Relaxed structures from a DFT study of these cases:
- an As dangling bond (backed by two Ga and one In) with added F near the interface of Al2O3 on In0.5Ga0.5As(110)
- an As dangling bond (backed by two Ga and one In) near the interface of Al2O3 on In0.5Ga0.5As(110)

They can include metastable forms and reference structures, such as a clean host or a free molecule. Learned potentials proposed many of the starting structures, and made any amorphous part.

A periodic cell (Al60As54FGa30H3In24O90, charge -1, net moment 1 μB), relaxed in r2SCAN:
262
Lattice="11.849 0 0 0 12.4576 0 0.4713 -0.3127 30.4117" pbc="T T T"
As 1.662 4.133 0.133
As 1.63 8.232 0.173
As 7.361 8.261 0.171
As 1.648 12.443 0.289
As 7.811 4.138 0.437
Ga 3.101 6.196 0.482
Ga 9.075 1.898 0.631
Ga 8.897 6.45 0.648
Ga 8.94 10.029 0.712
Ga 2.785 2.105 0.835
Ga 2.745 10.299 0.782
As 7.73 12.28 0.79
H 8.536 12.291 2.073
In 0.236 4.129 2.344
In 0.282 8.221 2.425
In 6.121 4.169 2.503
As 10.444 6.199 2.543
In 6.065 8.214 2.46
In 0.188 12.36 2.478
As 10.496 2.029 2.613
As 4.463 2.12 2.614
As 4.439 6.169 2.579
As 10.456 10.246 2.625
As 4.41 10.26 2.586
In 5.85 12.4 2.688
Ga 9.016 2.02 4.637
As 1.699 4.122 4.57
As 7.675 4.108 4.616
Ga 9.049 6.188 4.624
As 1.745 8.222 4.611
As 7.645 8.244 4.576
Ga 9.008 10.317 4.646
As 1.736 12.4 4.616
Ga 3.071 2.057 4.686
Ga 3.132 6.159 4.656
Ga 3.079 10.309 4.675
As 7.614 12.404 4.659
In 0.133 -0.047 6.693
As 4.45 2.034 6.747
As 10.373 2.019 6.711
In 0.122 4.099 6.669
In 6.073 4.098 6.709
As 4.466 6.164 6.724
As 10.375 6.176 6.712
In 6.068 8.239 6.684
In 0.121 8.251 6.671
As 4.472 10.322 6.706
As 10.376 10.335 6.699
In 6.053 -0.042 6.77
As 1.719 -0.048 8.779
As 7.653 -0.043 8.834
Ga 3.074 2.038 8.823
Ga 9.023 2.028 8.806
As 1.7 4.105 8.772
As 7.656 4.098 8.8
Ga 3.073 6.18 8.768
Ga 9.02 6.178 8.802
As 1.708 8.258 8.757
As 7.658 8.254 8.771
Ga 3.085 10.329 8.754
Ga 9.018 10.337 8.774
As 4.451 6.173 10.808
As 4.471 10.333 10.784
As 10.365 10.339 10.834
In 6.038 -0.027 10.914
In 11.979 -0.042 10.875
As 4.431 2.033 10.904
As 10.369 2.032 10.887
In 6.048 4.099 10.886
In 11.982 4.095 10.889
As 10.383 6.175 10.88
In 6.052 8.243 10.855
In 11.977 8.264 10.863
As 1.739 -0.067 12.947
Ga 3.107 6.178 12.873
As 7.619 8.238 12.949
As 1.752 8.265 12.913
Ga 3.144 10.335 12.857
Ga 8.925 10.359 12.854
As 7.593 -0.007 13.01
Ga 3.109 2.016 13.027
Ga 8.977 2.043 12.966
As 1.753 4.099 12.956
As 7.61 4.122 12.989
Ga 9.006 6.18 12.961
As 4.581 10.399 14.843
In 11.825 -0.067 14.906
As 10.274 10.307 14.865
As 10.389 2.088 15.007
As 4.391 6.166 14.964
As 10.431 6.189 14.999
In 6.008 8.222 15.049
In 11.957 8.338 14.974
In 6.032 4.1 15.136
In 12.026 4.106 15.054
As 4.452 2.024 15.152
In 6.218 0.013 15.302
Ga 2.654 6.429 16.713
Ga 3.052 10.34 16.727
As 1.629 -0.072 16.917
Ga 8.902 10.282 16.924
Ga 2.814 2.054 17.047
As 7.864 3.867 17.011
Ga 8.996 6.011 17.019
As 7.578 8.08 17.164
As 1.445 8.488 17.156
As 1.498 4.264 17.314
As 7.774 -0.015 17.436
Ga 9.522 1.816 17.373
H 4.044 10.495 17.943
O 3.675 6.579 18.319
O 10.332 10.016 18.267
O 10.816 2.837 18.433
O 9.99 5.57 18.836
O 3.394 1.466 18.911
O 10.421 0.506 19.026
Al 11.336 4.447 19.099
O 5.164 3.997 19.163
Al 10.962 11.371 19.201
Al 2.097 0.149 19.293
Al 3.998 5.242 19.406
Al 3.861 7.804 19.581
Al 7.053 8.429 19.622
O 5.144 9.002 19.566
Al 9.752 9.115 19.702
O 8.052 9.877 19.659
O 0.771 11.189 19.723
O 8.793 7.677 19.854
Al 11.122 1.849 19.957
Al 4.074 2.672 20.034
O 6.238 11.518 20.074
F 8.09 3.154 20.172
O 2.884 4.103 20.206
Al 8.971 6.027 20.221
O 3.18 11.248 20.228
O 1.06 1.359 20.254
O 2.291 8.343 20.334
Al 6.518 3.876 20.407
O 0.736 5.678 20.394
Al 4.829 10.568 20.352
O 7.284 5.549 20.46
Al 1.858 10.086 20.508
O 5.76 2.232 20.638
O 4.531 6.495 20.554
O 11.304 8.544 20.645
O 10.961 3.611 20.733
Al 6.25 0.615 20.797
O 10.066 10.742 20.755
Al 8.071 11.176 20.769
Al 0.789 7.37 20.88
O 7.978 0.478 21.147
O 6.71 7.97 21.385
Al 1.731 4.605 21.457
Al 5.99 6.297 21.568
O 10.608 1.212 21.674
O 3.464 2.103 21.687
Al 1.788 1.768 21.792
O 9.816 5.93 21.848
O 5.593 4.48 21.935
Al 11.174 9.945 21.961
O 5.148 0.306 22.089
O 1.18 9.956 22.141
O 4.946 10.126 22.126
Al 8.936 1.463 22.19
Al 10.199 4.198 22.227
O 7.748 10.465 22.401
O 1.13 3.219 22.503
Al 6.449 9.234 22.555
O 8.761 3.167 22.714
O 2.675 5.424 22.7
O 0.575 7.059 22.696
Al 4.804 1.936 22.919
O 1.345 0.495 22.965
Al 10.627 7.135 22.983
Al 11.384 0.429 23.055
O 5.227 6.598 23.149
O 10.418 8.866 23.163
Al 4.413 5.001 23.305
O 11.011 11.232 23.291
Al 4.726 11.542 23.271
O 8.928 0.454 23.69
O 11.13 4.405 23.707
Al 1.947 9.633 23.7
O 6.44 1.941 23.847
O 2.89 8.161 23.825
Al 1.986 6.585 23.892
Al 7.947 11.394 23.936
O 4.271 3.386 24
Al 7.549 3.313 24.119
O 3.175 10.874 24.134
O 4.072 0.735 24.187
O 6.141 8.728 24.194
O 6.242 11.668 24.202
Al 0.453 3.006 24.274
O 11.15 1.583 24.363
Al 4.536 7.629 24.387
Al 2.316 0.562 24.467
O 10.115 6.715 24.615
Al 10.698 10.025 24.585
O 6.817 4.721 24.717
O 3.63 6.01 24.906
O 0.679 9.66 24.901
O 2.036 2.236 24.95
O 8.849 10.275 24.951
Al 5.994 0.689 25.229
Al 9.478 1.308 25.209
Al 11.226 5.337 25.248
O 8.768 2.935 25.379
O 0.914 6.381 25.372
Al 3.692 2.763 25.529
O 12.071 3.836 25.847
O 7.7 0.474 25.945
Al 6.541 8.501 25.906
O 2.021 -0.209 26.024
Al 3.289 11.015 25.966
O 7.509 6.999 26.081
Al 9.26 7.024 26.147
O 4.808 8.169 26.122
O 5.028 1.811 26.332
Al 6.814 5.311 26.337
O 4.894 11.428 26.316
O 10.76 10.306 26.366
Al 3.783 5.6 26.636
O 3 3.97 26.709
O 10.193 5.646 26.755
O 2.499 9.698 26.828
Al 0.639 9.931 26.755
Al 8.967 10.095 26.774
O 10.064 1.415 26.87
O 7.123 9.811 26.932
Al 1.177 6.805 27.118
Al 8.955 3.05 27.167
Al 1.326 3.657 27.216
O 5.355 5.467 27.162
O 9.435 8.363 27.279
O 2.889 6.951 27.426
O 7.713 4.313 27.522
Al 3.727 8.553 27.51
O 12.137 8.258 27.57
Al 7.899 0.335 27.706
Al 5.733 10.719 27.692
Al 1.742 0.319 27.792
O 0.931 1.974 27.803
O 0.743 5.256 27.933
O 0.486 11.453 27.951
O 9.061 11.465 27.968
Al 4.95 1.207 28.067
O 3.375 0.561 28.222
Al 11.073 1.854 28.222
O 6.264 -0.133 28.289
O 8.016 1.979 28.279
O 10.385 3.5 28.318
Al 10.858 5.197 28.336
O 4.721 9.562 28.497
Al 10.654 8.242 28.607
Al 10.711 11.476 28.766
Al 6.928 3.308 28.872
O 5.407 2.552 29.047
O 10.509 6.592 29.344
O 10.692 0.706 29.489
O 10.576 9.805 29.475
H 4.658 5.894 29.764

A periodic cell (Al60As54FGa30H3In24O90), relaxed in r2SCAN:
262
Lattice="11.849 0 0 0 12.4576 0 0.4713 -0.3127 30.4117" pbc="T T T"
As 1.648 4.158 0.123
As 1.607 8.264 0.166
As 7.341 8.271 0.161
As 1.631 0.017 0.292
As 7.798 4.149 0.426
Ga 3.078 6.229 0.471
Ga 9.055 1.905 0.628
Ga 8.879 6.46 0.638
Ga 8.923 10.031 0.709
Ga 2.769 2.135 0.834
Ga 2.72 10.328 0.786
As 7.713 12.289 0.785
H 8.522 12.3 2.066
In 0.212 4.16 2.328
In 6.041 8.245 2.446
In 0.259 8.252 2.416
In 6.096 4.202 2.476
As 10.424 6.23 2.538
In 0.161 12.39 2.473
As 10.476 2.06 2.606
As 4.441 2.154 2.615
As 4.415 6.202 2.568
As 4.387 10.293 2.586
As 10.433 10.274 2.624
In 5.827 -0.024 2.67
As 1.711 -0.017 4.613
As 7.588 -0.009 4.644
Ga 8.988 2.064 4.616
As 1.675 4.165 4.557
As 7.652 4.153 4.589
Ga 3.106 6.202 4.642
Ga 9.022 6.233 4.609
As 1.722 8.265 4.602
As 7.619 8.287 4.565
Ga 8.978 10.361 4.635
Ga 3.042 2.098 4.679
Ga 3.054 10.352 4.671
In 11.94 4.157 6.646
In 11.937 8.307 6.65
In 6.029 0.011 6.75
In 11.951 0.004 6.684
As 4.424 2.085 6.741
As 10.347 2.073 6.688
In 6.042 4.15 6.666
As 4.442 6.22 6.71
As 10.343 6.233 6.701
In 6.042 8.293 6.668
As 4.448 10.377 6.704
As 10.344 10.389 6.692
As 1.679 4.17 8.747
Ga 3.036 6.253 8.741
As 1.68 8.329 8.735
Ga 3.057 10.396 8.743
As 1.688 0.013 8.778
As 7.628 0.017 8.819
Ga 3.042 2.096 8.808
Ga 8.99 2.091 8.764
As 7.626 4.16 8.756
Ga 8.985 6.247 8.782
As 7.618 8.322 8.773
Ga 8.992 10.396 8.763
As 10.365 2.101 10.831
In 5.97 4.179 10.788
As 4.403 6.262 10.792
As 10.373 6.252 10.848
In 11.973 8.332 10.847
As 4.409 10.428 10.803
As 10.351 10.402 10.826
In 6.005 0.043 10.884
In 11.962 0.02 10.879
As 4.385 2.092 10.905
In 11.968 4.171 10.856
In 6.004 8.335 10.852
Ga 8.903 2.169 12.816
As 7.577 4.246 12.848
Ga 8.903 10.439 12.826
As 1.738 4.15 12.935
Ga 3.116 6.221 12.887
Ga 9.012 6.287 12.917
As 1.761 8.329 12.902
As 7.596 8.323 12.936
Ga 3.09 10.426 12.887
As 1.609 0.05 13.044
As 7.579 0.081 12.972
Ga 3.081 2.065 13.041
As 4.577 10.434 14.846
As 10.47 6.37 14.945
As 10.231 10.4 14.865
In 11.64 0.118 15.044
As 10.097 2.461 15.004
In 6.101 4.055 15.011
In 12.02 4.272 15.016
As 4.431 6.156 14.976
In 6.009 8.237 15.045
In 12.013 8.5 14.963
As 4.451 2.041 15.171
In 6.229 0.036 15.264
As 8.326 3.551 16.578
Ga 2.674 6.44 16.709
Ga 3.045 10.395 16.72
As 1.589 -0.008 16.918
Ga 8.903 10.155 16.933
Ga 9.115 5.904 16.959
Ga 2.803 2.098 17.065
As 7.577 7.939 17.168
As 1.481 8.521 17.157
As 1.476 4.293 17.292
As 7.777 -0.137 17.414
Ga 9.583 1.591 17.67
H 4.013 10.652 17.94
O 3.663 6.559 18.328
O 10.341 9.973 18.274
O 10.927 2.75 18.492
O 9.985 5.481 18.821
O 3.394 1.461 18.902
O 10.428 0.469 19.108
O 5.177 3.988 19.138
Al 11.371 4.408 19.132
Al 10.976 11.313 19.227
Al 2.123 0.129 19.302
Al 4.004 5.219 19.409
O 5.147 8.986 19.541
Al 3.871 7.781 19.59
Al 7.069 8.377 19.624
Al 9.768 9.065 19.717
O 8.066 9.827 19.662
O 0.792 11.157 19.711
O 8.815 7.623 19.842
Al 4.101 2.649 20.032
F 8.102 3.168 20.037
Al 11.195 1.82 20.052
O 6.263 11.493 20.077
O 2.894 4.071 20.201
Al 8.98 5.972 20.217
O 3.194 11.228 20.236
O 1.105 1.309 20.306
O 2.299 8.312 20.338
Al 4.847 10.545 20.348
Al 6.53 3.845 20.379
O 0.738 5.63 20.39
O 7.288 5.519 20.457
Al 1.874 10.058 20.517
O 5.799 2.191 20.561
O 4.543 6.47 20.554
O 11.321 8.504 20.647
Al 6.278 0.588 20.809
O 10.978 3.573 20.769
O 10.084 10.695 20.762
Al 8.075 11.132 20.775
Al 0.802 7.328 20.889
O 8.013 0.444 21.145
O 6.714 7.935 21.379
Al 1.746 4.563 21.466
Al 5.998 6.256 21.571
O 10.644 1.163 21.714
O 3.513 2.091 21.699
Al 1.844 1.73 21.838
O 9.823 5.886 21.848
O 5.592 4.431 21.918
Al 11.193 9.902 21.976
O 5.177 0.288 22.098
O 1.197 9.926 22.148
O 4.96 10.099 22.116
Al 8.965 1.398 22.223
Al 10.198 4.16 22.253
O 7.76 10.425 22.403
O 1.154 3.179 22.522
Al 6.456 9.198 22.555
O 8.757 3.113 22.693
O 2.69 5.389 22.7
O 0.584 7.01 22.695
O 1.383 0.455 22.998
Al 4.822 1.901 22.965
Al 10.636 7.09 22.99
Al 11.425 0.382 23.094
O 5.243 6.553 23.154
O 10.433 8.822 23.167
Al 4.425 4.96 23.308
O 11.027 11.189 23.3
Al 4.74 11.51 23.273
O 8.944 0.4 23.712
O 11.135 4.359 23.726
Al 1.967 9.6 23.714
O 2.902 8.122 23.817
O 6.452 1.893 23.87
Al 2 6.547 23.9
Al 7.958 11.344 23.948
O 4.288 3.356 24.025
Al 7.559 3.263 24.128
O 4.087 0.687 24.195
O 6.145 8.692 24.191
O 3.206 10.826 24.152
O 6.255 11.621 24.202
Al 0.465 2.969 24.302
O 11.17 1.538 24.392
Al 4.547 7.591 24.389
Al 2.337 0.538 24.506
O 10.124 6.675 24.62
Al 10.712 9.981 24.595
O 6.844 4.689 24.701
O 3.636 5.978 24.909
O 0.693 9.622 24.908
O 2.059 2.212 24.97
O 8.861 10.22 24.953
Al 9.484 1.258 25.234
Al 5.987 0.618 25.267
Al 11.237 5.303 25.264
O 8.785 2.891 25.379
O 0.922 6.352 25.376
Al 3.707 2.754 25.565
O 12.086 3.807 25.868
Al 6.551 8.475 25.906
O 2.04 -0.243 26.048
O 7.711 0.428 25.961
Al 3.318 10.99 25.983
O 7.52 6.973 26.077
O 4.818 8.141 26.123
Al 9.271 6.998 26.153
O 5.034 1.781 26.348
Al 6.83 5.283 26.32
O 4.925 11.436 26.318
O 10.773 10.288 26.368
Al 3.791 5.579 26.645
O 3.004 3.954 26.734
O 10.2 5.619 26.764
O 2.516 9.674 26.834
Al 0.653 9.913 26.764
Al 8.98 10.069 26.781
O 10.07 1.385 26.89
O 7.134 9.787 26.93
O 5.369 5.428 27.146
Al 1.185 6.786 27.122
Al 8.969 3.024 27.171
Al 1.333 3.638 27.25
O 9.448 8.339 27.282
O 2.897 6.929 27.431
O 7.726 4.289 27.508
Al 3.739 8.528 27.514
O 12.145 8.239 27.573
Al 7.917 0.312 27.725
Al 5.755 10.702 27.699
Al 1.755 0.288 27.827
O 0.944 1.947 27.822
O 0.744 5.245 27.944
O 0.495 11.424 27.966
O 9.073 11.437 27.977
Al 4.963 1.183 28.087
O 3.395 0.523 28.238
Al 11.085 1.829 28.239
O 6.281 -0.154 28.307
O 8.019 1.963 28.283
O 10.396 3.477 28.327
Al 10.86 5.178 28.35
O 4.733 9.548 28.489
Al 10.665 8.225 28.614
Al 10.72 11.455 28.78
Al 6.929 3.298 28.862
O 5.41 2.539 29.054
O 10.506 6.577 29.352
O 10.693 0.684 29.504
O 10.579 9.785 29.487
H 4.635 5.929 29.752

A periodic cell (Al60As54FGa30H3In24O90, charge -2), relaxed in r2SCAN:
262
Lattice="11.849 0 0 0 12.4576 0 0.4713 -0.3127 30.4117" pbc="T T T"
As 1.657 4.105 0.148
As 1.628 8.196 0.193
As 7.362 8.251 0.185
As 1.643 12.397 0.305
As 7.814 4.126 0.439
Ga 3.101 6.162 0.49
Ga 9.08 1.88 0.624
Ga 8.899 6.439 0.652
Ga 8.942 10.025 0.714
Ga 2.775 2.065 0.831
Ga 2.753 10.26 0.79
As 7.729 12.268 0.8
H 8.532 12.281 2.084
In 0.236 4.107 2.357
In 0.281 8.199 2.441
In 6.126 4.146 2.506
In 6.07 8.195 2.474
In 0.193 12.335 2.494
As 10.496 2.005 2.616
As 4.46 2.099 2.613
As 4.444 6.148 2.588
As 10.442 6.178 2.554
As 4.413 10.237 2.6
As 10.454 10.226 2.635
In 5.849 12.381 2.699
Ga 9.018 2.001 4.641
As 1.701 4.104 4.582
As 7.673 4.087 4.628
Ga 9.049 6.167 4.636
As 1.745 8.204 4.627
As 7.646 8.223 4.592
As 1.738 12.384 4.633
Ga 3.076 2.041 4.691
Ga 3.136 6.141 4.667
Ga 3.08 10.291 4.688
Ga 9.008 10.297 4.656
As 7.613 12.384 4.67
In 0.134 -0.062 6.709
As 10.371 2.003 6.717
In 0.123 4.083 6.682
In 6.077 4.083 6.73
As 4.466 6.149 6.738
As 10.373 6.158 6.726
In 0.121 8.233 6.688
In 6.069 8.223 6.702
As 4.472 10.307 6.72
As 10.376 10.319 6.711
In 6.054 -0.058 6.784
As 4.45 2.019 6.755
As 1.717 -0.061 8.794
As 7.651 -0.056 8.848
Ga 3.074 2.026 8.834
Ga 9.023 2.015 8.815
As 1.699 4.093 8.784
As 7.651 4.084 8.826
Ga 3.074 6.165 8.787
Ga 9.02 6.162 8.822
As 1.706 8.244 8.774
As 7.659 8.24 8.788
Ga 3.084 10.316 8.772
Ga 9.019 10.325 8.789
As 4.453 6.162 10.827
As 4.469 10.319 10.8
In 11.976 -0.052 10.894
In 6.035 -0.038 10.934
As 4.427 2.022 10.912
As 10.364 2.022 10.891
In 6.048 4.086 10.926
In 11.979 4.085 10.905
As 10.375 6.164 10.902
In 6.051 8.232 10.873
In 11.974 8.25 10.884
As 10.361 10.328 10.85
Ga 3.114 6.169 12.902
As 1.747 8.25 12.933
Ga 3.14 10.325 12.877
Ga 8.908 10.359 12.87
As 1.736 -0.084 12.961
As 7.583 -0.005 13.029
Ga 3.107 2.005 13.041
Ga 8.975 2.045 12.976
As 1.758 4.095 12.96
As 7.591 4.114 13.039
Ga 8.987 6.168 12.987
As 7.61 8.232 12.968
In 11.815 -0.098 14.924
As 10.245 10.291 14.879
As 4.584 10.39 14.859
As 10.43 2.069 14.964
In 12.02 4.117 15.05
As 4.39 6.15 14.999
As 10.388 6.17 15.034
In 11.917 8.317 14.977
In 6.002 8.208 15.078
As 4.453 2.023 15.155
In 6.051 4.083 15.225
In 6.216 0.007 15.344
Ga 2.632 6.478 16.726
Ga 3.036 10.338 16.73
As 1.643 -0.063 16.893
Ga 2.807 2.076 17.038
Ga 8.875 10.279 16.951
Ga 8.958 5.982 17.068
As 1.399 8.516 17.149
As 7.741 3.895 17.226
As 7.547 8.071 17.206
Ga 9.451 1.998 17.262
As 1.488 4.295 17.304
As 7.822 0.027 17.437
H 4.017 10.459 17.966
O 10.28 9.974 18.3
O 10.808 2.845 18.412
O 3.602 6.666 18.359
O 3.369 1.505 18.858
O 9.96 5.555 18.867
O 10.467 0.478 19.034
O 5.029 4.092 18.989
Al 11.334 4.451 19.078
Al 10.941 11.339 19.214
Al 2.091 0.175 19.264
Al 3.87 5.272 19.385
Al 6.777 3.753 19.535
O 5.122 9.011 19.644
Al 3.85 7.808 19.676
Al 7.002 8.372 19.697
Al 9.694 9.075 19.737
O 7.995 9.825 19.725
O 0.768 11.17 19.685
Al 11.15 1.832 19.921
Al 4.127 2.729 19.944
O 8.73 7.62 19.904
O 5.902 2.245 20.088
F 8.33 3.061 20.121
O 6.238 11.564 20.065
O 1.096 1.358 20.249
O 2.811 4.101 20.185
O 3.179 11.304 20.238
Al 8.909 5.962 20.256
Al 4.831 10.623 20.336
O 0.729 5.735 20.395
O 2.278 8.379 20.376
O 7.221 5.355 20.452
Al 1.862 10.128 20.517
O 4.482 6.432 20.589
Al 6.346 0.717 20.664
O 11.085 3.626 20.722
O 11.248 8.535 20.672
O 10.03 10.728 20.765
Al 8.049 11.172 20.781
Al 0.766 7.407 20.907
O 8.049 0.478 21.092
Al 1.668 4.601 21.442
O 6.631 7.858 21.433
O 3.568 2.146 21.606
Al 5.914 6.037 21.595
O 10.656 1.227 21.655
Al 1.893 1.778 21.759
O 9.801 5.911 21.854
Al 11.143 9.956 21.969
O 5.399 0.615 22.094
Al 8.983 1.476 22.145
O 5.303 4.235 22.094
O 1.149 9.988 22.13
O 4.975 10.288 22.128
Al 10.277 4.196 22.203
O 7.712 10.458 22.414
O 1.192 3.185 22.52
Al 6.399 9.219 22.534
O 8.858 3.176 22.692
O 2.546 5.459 22.718
O 0.526 7.125 22.717
O 1.41 0.5 22.924
Al 4.935 2.344 22.856
Al 11.456 0.448 23.017
Al 10.579 7.158 22.98
O 5.18 6.509 23.174
O 10.379 8.894 23.187
Al 4.819 11.794 23.197
O 11.01 11.265 23.285
Al 4.216 5.013 23.364
O 8.912 0.491 23.668
O 11.2 4.421 23.685
Al 1.947 9.7 23.678
O 2.879 8.213 23.805
O 6.496 2.151 23.912
Al 1.911 6.653 23.904
Al 7.946 11.426 23.916
O 4.124 0.828 24.124
Al 7.711 3.417 24.1
O 3.138 10.991 24.092
O 4.202 3.464 24.171
O 6.088 8.719 24.177
O 6.267 11.789 24.231
O 11.181 1.574 24.343
Al 0.497 2.987 24.279
Al 2.393 0.511 24.429
Al 4.511 7.614 24.375
O 10.09 6.706 24.609
Al 10.695 10.066 24.588
O 7.096 4.876 24.669
O 3.517 6.054 24.914
O 0.682 9.7 24.892
O 2.023 2.169 24.992
O 8.848 10.334 24.96
Al 6.085 0.876 25.158
Al 9.52 1.318 25.19
Al 11.216 5.332 25.24
O 8.88 2.972 25.377
O 0.867 6.418 25.396
Al 3.65 2.702 25.606
O 12.074 3.838 25.845
O 7.731 0.571 25.949
Al 6.511 8.511 25.894
Al 3.274 10.966 25.93
O 2.055 -0.215 26.029
O 7.499 7.04 26.133
Al 9.249 7.026 26.143
O 4.795 8.128 26.123
Al 6.858 5.325 26.306
O 4.86 11.268 26.345
O 5.028 1.771 26.357
O 10.759 10.298 26.377
Al 3.751 5.575 26.618
O 2.972 3.948 26.76
O 10.18 5.646 26.756
O 2.484 9.656 26.817
Al 0.639 9.924 26.753
Al 8.959 10.09 26.773
O 10.094 1.397 26.867
O 7.126 9.794 26.937
O 5.347 5.386 27.039
Al 1.171 6.804 27.138
Al 8.974 3.037 27.165
Al 1.298 3.654 27.233
O 9.443 8.363 27.279
O 7.71 4.289 27.513
O 2.886 6.924 27.454
Al 3.726 8.532 27.509
O 12.138 8.261 27.593
Al 7.893 0.331 27.695
Al 5.721 10.667 27.717
Al 1.753 0.319 27.759
O 0.932 1.968 27.821
O 0.493 11.455 27.948
O 0.727 5.255 27.95
O 9.055 11.462 27.963
Al 4.959 1.168 28.079
Al 11.076 1.84 28.229
O 6.265 -0.167 28.279
O 3.365 0.579 28.264
O 8.046 1.964 28.297
O 10.393 3.492 28.324
Al 10.841 5.197 28.334
O 4.729 9.493 28.543
Al 10.648 8.241 28.609
Al 10.711 11.471 28.748
Al 6.94 3.285 28.864
O 5.43 2.513 29.058
O 10.497 6.589 29.352
O 10.69 0.693 29.498
O 10.571 9.806 29.479
H 4.657 5.855 29.769
